Relaxed crystal structures

Hg3BeTe4 (P-43m), relaxed in r2SCANh:
{"group": "P-43m", "cell": {"a": 6.317}, "sites": [["Hg", "3c", 0, 0.5, 0.5], ["Be", "1a", 0, 0, 0], ["Te", "4e", 0.2275, 0.2275, 0.2275]]}
